Relaxed point defects in Pb5Ti3Zr2O15 (Cmm2)

Each is one defect in a periodic cell, named by the atoms that it adds and removes. Nearby atoms may have rearranged, and its site needn't be the most stable one. Unless it was free, the lattice is the bulk crystal's, which may come from another functional.

Pb in place of one Zr atom (O60Pb21Ti12Zr7, charge -1, atomic moments summing to 0.9 μB), loosely relaxed in r2SCAN:
100
Lattice="-5.6129 0 -8.6532 5.6129 0 -8.6532 -2.8065 -14.0302 0" pbc="T T T"
O -1.262 -9.631 -16.015
O -1.386 -6.971 -15.853
O -1.47 -4.268 -15.821
Zr 0.001 -2.829 -15.46
Pb -2.759 -11.158 -15.368
O -0.027 -8.353 -13.67
O -2.801 -5.699 -13.671
O -0.003 -2.857 -13.476
O -3.025 -11.426 -13.227
Pb -2.805 -8.309 -13.054
Pb 0.011 -5.666 -13.088
Pb -2.793 -2.82 -13.053
Pb -2.794 -13.972 -13.028
Pb 0.091 -11.246 -13.043
O -4.187 -7.014 -11.561
O -1.413 -7.01 -11.56
O 1.313 -9.758 -11.511
O -1.373 -9.735 -11.473
O 1.411 -7.021 -11.542
O -4.159 -4.297 -11.497
O -1.465 -4.284 -11.491
O 1.446 -4.302 -11.501
O -1.445 -1.38 -11.503
O 1.478 -1.408 -11.505
O -1.399 -12.715 -11.395
O -4.278 -9.746 -11.432
O -4.321 -12.659 -11.323
Zr -2.782 -11.186 -11.075
Ti -5.602 -8.376 -11.125
Ti -0.009 -8.375 -11.143
Ti -2.805 -5.643 -11.111
Ti 2.808 -5.645 -11.115
Zr 0.005 -2.836 -11.137
Ti -2.809 -0.037 -11.067
Ti 2.798 -0.016 -11.087
O -5.559 -8.252 -9.369
O -0.034 -8.286 -9.382
O -2.809 -5.713 -9.349
O 2.799 -5.683 -9.349
O -2.817 -0.159 -9.309
O 2.804 -0.079 -9.325
O 2.679 -11.252 -9.231
O -5.595 -2.812 -9.16
O 0.017 -2.794 -9.155
O -2.847 -11.205 -9.086
Pb 2.808 -8.346 -8.757
Pb -5.605 -5.674 -8.751
Pb -2.784 -14.017 -8.701
Pb -5.562 -11.202 -8.729
Pb 0.137 -11.197 -8.743
Pb -2.794 -8.337 -8.737
Pb 0.019 -5.69 -8.746
Pb 2.811 -2.781 -8.712
Pb -2.823 -2.75 -8.725
O -6.924 -12.759 -7.324
O 1.288 -12.706 -7.273
O 1.265 -9.666 -7.294
O -4.263 -12.656 -7.177
O -4.259 -9.739 -7.156
O -4.184 -7.009 -7.192
O -1.392 -6.988 -7.193
O 1.404 -6.988 -7.198
O -4.168 -4.308 -7.158
O -1.466 -4.275 -7.159
O 1.462 -4.282 -7.168
O -1.39 -12.695 -7.131
O -1.382 -9.701 -7.107
O -4.122 -1.425 -7.125
O -1.42 -1.358 -7.146
O 1.463 -1.381 -7.138
O 4.166 -1.374 -7.135
Ti 0.001 -14.028 -6.753
Zr -2.781 -11.188 -6.821
Ti -0.018 -8.358 -6.764
Ti -5.582 -8.35 -6.794
Ti -2.802 -5.629 -6.782
Ti 2.815 -5.645 -6.792
Zr 0.003 -2.844 -6.81
Ti -2.799 -0.008 -6.774
O -5.653 -13.97 -4.996
O 0.056 -13.955 -4.973
O 0.027 -8.322 -4.988
O -2.804 -5.68 -5.01
O -2.934 -11.244 -4.82
O -0.005 -2.832 -4.829
Pb 0.131 -11.308 -4.365
Pb -2.79 -8.327 -4.416
Pb 0.007 -5.682 -4.43
Pb -2.814 -2.811 -4.403
Pb 0.002 -0.013 -4.393
O -1.397 -6.989 -2.887
O -1.428 -1.354 -2.869
O 1.462 -1.404 -2.886
O -4.304 -12.652 -2.85
O -1.405 -12.721 -2.803
O -1.375 -9.711 -2.798
O -1.476 -4.267 -2.838
Zr -2.784 -11.191 -2.533
Zr -0.002 -2.839 -2.489
Pb -2.825 -13.966 -0.09

Pb in place of one Ti atom (O60Pb21Ti11Zr8, charge -2), loosely relaxed in r2SCAN:
100
Lattice="-5.6129 0 -8.6532 5.6129 0 -8.6532 -2.8065 -14.0302 0" pbc="T T T"
O -1.23 -7.174 -16.056
O -1.315 -4.113 -16.103
O -1.307 -9.817 -15.75
Zr -2.808 -11.194 -15.475
Zr 0.034 -2.796 -15.459
O -0.056 -8.245 -13.63
O -2.809 -11.339 -13.49
O -0.065 -2.887 -13.467
Pb -2.809 -13.971 -13.099
Pb -0.002 -11.265 -13.092
Pb -2.791 -8.248 -12.973
O -2.687 -5.744 -12.971
Pb -0.09 -5.74 -12.967
Pb -2.804 -2.813 -12.993
O 1.368 -9.774 -11.573
O -1.463 -1.358 -11.573
O 1.465 -1.356 -11.563
O -4.252 -12.677 -11.498
O -1.363 -12.675 -11.498
O -4.266 -9.783 -11.545
O -1.344 -9.789 -11.541
O 1.419 -7.05 -11.503
O 1.473 -4.261 -11.451
O -4.252 -7.054 -11.343
O -1.343 -7.079 -11.284
O -4.159 -4.243 -11.289
O -1.438 -4.238 -11.229
Zr -2.805 -11.204 -11.143
Ti -5.606 -8.435 -11.124
Ti 0.002 -8.448 -11.099
Ti 2.799 -5.669 -11.133
Zr 0.011 -2.791 -11.149
Ti -2.807 -0.002 -11.121
Ti 2.807 0 -11.124
Ti -2.815 -5.585 -11.05
O -5.6 -8.555 -9.368
O 2.822 -5.78 -9.4
O -2.806 -0.079 -9.359
O 2.805 -0.037 -9.359
O -0.007 -8.59 -9.347
O -2.809 -11.207 -9.172
O 2.804 -11.181 -9.173
O -2.804 -5.76 -9.195
O -5.515 -2.597 -9.198
O -0.096 -2.551 -9.196
Pb -2.801 -8.263 -8.772
Pb 2.802 -8.295 -8.796
Pb -0.071 -5.663 -8.766
Pb -2.81 -2.755 -8.767
Pb 2.813 -2.77 -8.751
Pb -0.002 -0.022 -8.752
Pb 0.01 -11.179 -8.728
Pb -5.615 -11.135 -8.729
Pb -5.566 -5.662 -8.749
O 1.306 -4.084 -7.485
O 1.217 -7.19 -7.434
O -6.98 -12.674 -7.205
O -4.268 -12.652 -7.197
O 1.366 -12.676 -7.193
O -1.338 -12.648 -7.181
O -4.183 -7.04 -7.17
O -1.427 -7.037 -7.18
O -4.147 -4.272 -7.16
O -1.463 -4.266 -7.172
O -4.261 -9.775 -7.135
O -1.367 -9.77 -7.136
O 1.303 -9.828 -7.091
O -4.144 -1.329 -7.136
O -1.468 -1.314 -7.139
O 1.438 -1.311 -7.147
O 4.169 -1.332 -7.147
Ti -5.616 -13.984 -6.76
Ti 0.004 -14.01 -6.768
Zr -2.805 -11.207 -6.842
Ti -5.588 -8.401 -6.764
Ti -0.024 -8.415 -6.776
Ti -2.805 -5.643 -6.815
Zr -0.036 -2.782 -6.813
Pb 2.775 -5.621 -6.622
O 0.006 -13.965 -4.994
O -5.614 -13.915 -4.987
O 0.043 -8.25 -4.987
O -2.772 -5.681 -5.019
O -2.805 -11.323 -4.851
O 0.06 -2.876 -4.822
Pb -2.802 -13.974 -4.442
Pb 0.01 -11.252 -4.441
Pb -2.816 -8.318 -4.445
Pb -2.812 -2.888 -4.387
Pb 0.009 -5.745 -4.335
O -1.358 -9.769 -2.918
O -1.404 -7.038 -2.877
O -1.461 -1.36 -2.91
O 1.463 -1.36 -2.919
O -4.249 -12.669 -2.848
O -1.359 -12.673 -2.848
O -1.451 -4.279 -2.826
Zr -2.804 -11.195 -2.501
Zr -0.008 -2.795 -2.5
Pb 0.004 -0.011 -0.088

Pb in place of one Ti atom (O60Pb21Ti11Zr8, charge -1, atomic moments summing to 0.9 μB), loosely relaxed in r2SCAN:
100
Lattice="-5.6129 0 -8.6532 5.6129 0 -8.6532 -2.8065 -14.0302 0" pbc="T T T"
O -1.272 -7.125 -15.994
O -1.35 -4.159 -16.022
O -1.321 -9.791 -15.771
Zr -2.808 -11.193 -15.466
Zr 0.039 -2.799 -15.454
O -0.032 -8.278 -13.64
O -2.804 -11.313 -13.483
O -0.038 -2.86 -13.469
O -2.679 -5.745 -13.175
Pb -2.805 -13.983 -13.076
Pb -0.003 -11.262 -13.073
Pb -2.789 -8.293 -12.997
Pb -0.065 -5.717 -12.995
Pb -2.805 -2.774 -13.011
O -4.252 -12.678 -11.492
O -1.36 -12.672 -11.488
O -4.271 -9.777 -11.525
O -1.343 -9.776 -11.517
O 1.363 -9.764 -11.54
O 1.419 -7.039 -11.499
O 1.48 -4.263 -11.45
O -1.464 -1.368 -11.548
O 1.462 -1.358 -11.539
O -1.361 -7.062 -11.366
O -4.234 -7.047 -11.417
O -4.152 -4.262 -11.376
O -1.432 -4.269 -11.322
Zr -2.804 -11.201 -11.135
Ti -5.606 -8.416 -11.12
Ti 0.003 -8.426 -11.097
Ti 2.799 -5.664 -11.117
Ti -2.813 -5.617 -11.102
Zr 0.01 -2.805 -11.141
Ti -2.806 0 -11.109
Ti 2.806 -0.002 -11.107
O -5.602 -8.479 -9.359
O 2.824 -5.764 -9.377
O -0.002 -8.506 -9.338
O -2.812 -5.74 -9.289
O -2.807 -0.068 -9.347
O 2.803 -0.036 -9.34
O -2.81 -11.213 -9.161
O 2.801 -11.188 -9.164
O -5.536 -2.667 -9.181
O -0.072 -2.627 -9.178
Pb -2.808 -8.29 -8.768
Pb 2.804 -8.334 -8.789
Pb -5.558 -5.668 -8.759
Pb -0.082 -5.671 -8.773
Pb -2.811 -2.75 -8.762
Pb -5.616 -11.152 -8.724
Pb 0.008 -11.184 -8.725
Pb 2.807 -2.744 -8.748
Pb 0.004 -0.013 -8.749
O 1.265 -7.139 -7.364
O 1.343 -4.14 -7.399
O -6.978 -12.669 -7.198
O -4.266 -12.654 -7.191
O -1.343 -12.654 -7.174
O 1.362 -12.672 -7.185
O -4.187 -7.029 -7.186
O -1.425 -7.027 -7.204
O -4.147 -4.28 -7.164
O -1.464 -4.277 -7.183
O 4.17 -1.344 -7.154
O -4.263 -9.766 -7.143
O -1.365 -9.761 -7.144
O 1.313 -9.803 -7.109
O -4.147 -1.334 -7.145
O -1.468 -1.326 -7.146
O 1.441 -1.331 -7.15
Ti -5.615 -13.989 -6.759
Ti 0.003 -14.016 -6.766
Zr -2.806 -11.207 -6.829
Ti -5.586 -8.399 -6.763
Ti -0.029 -8.41 -6.774
Ti -2.805 -5.642 -6.796
Zr -0.041 -2.789 -6.808
Pb 2.782 -5.632 -6.687
O 0.007 -13.993 -4.993
O -5.612 -13.935 -4.987
O 0.009 -8.284 -4.996
O -2.765 -5.679 -5.016
O -2.808 -11.298 -4.839
O 0.03 -2.851 -4.824
Pb -2.811 -13.989 -4.42
Pb 0.009 -11.246 -4.417
Pb -2.816 -8.335 -4.425
Pb -0.025 -5.717 -4.357
Pb -2.811 -2.863 -4.377
O -1.356 -9.761 -2.889
O -1.4 -7.03 -2.876
O -1.458 -1.365 -2.882
O 1.462 -1.366 -2.896
O -4.251 -12.671 -2.836
O -1.357 -12.672 -2.84
O -1.444 -4.287 -2.828
Zr -2.806 -11.197 -2.494
Zr -0.002 -2.81 -2.493
Pb -0.002 -0.004 -0.081
